Relaxed surfaces of MoS8Ag2K8 (Cc)

Miller indices refer to the conventional cell with roughly a = 15.6 Å, b = 9.0 Å, c = 18.0 Å, beta = 90.3°. A slab's termination, or an adsorbate's site, needn't be the most stable one. Unless it was free, the lattice is the bulk crystal's, which may come from another functional.

A (001) slab (4 Ag, 16 K, 2 Mo and 16 S atoms), relaxed in r2SCAN with the first 18 atoms held:
38
Lattice="9.0992 0 0 -4.5496 7.9255 0 0 0 31.8706" pbc="T T F"
K 2.391 5.329 12.063
K -1.396 3.047 12.176
K -0.996 7.51 12.183
S 4.614 2.556 13.057
S 0.076 5.265 14.191
Mo -4.454 7.9 14.264
S -0.784 1.83 15.014
K 6.185 4.503 15.048
S 3.433 6.232 14.998
S -2.458 7.717 15.097
K 2.359 3.012 15.209
K 5.344 0.38 15.321
Ag 0.149 5.146 16.55
S 4.89 2.849 17.253
K -1.258 2.299 18.12
K 3.352 5.394 18.194
S 0.312 4.888 18.875
Ag 4.664 2.492 19.53
K 5.738 3.655 8.51
S 2.725 3.014 8.803
K 1.791 0.093 9.149
Ag 0.715 4.177 9.276
S -1.231 5.372 9.796
Ag 3.667 2.681 10.937
S -4.418 7.911 12.035
K -2.362 5.22 20.633
S 4.328 7.719 20.748
K 1.358 2.763 20.913
K 1.03 7.245 20.86
S 4.424 2.258 21.851
S -0.085 4.988 22.718
Mo 4.416 7.611 22.995
K 7.03 2.897 23.614
S 5.49 5.817 23.616
S 0.9 1.434 23.805
K 2.658 4.295 23.781
S 2.4 7.555 23.822
K -0.91 7.671 23.844
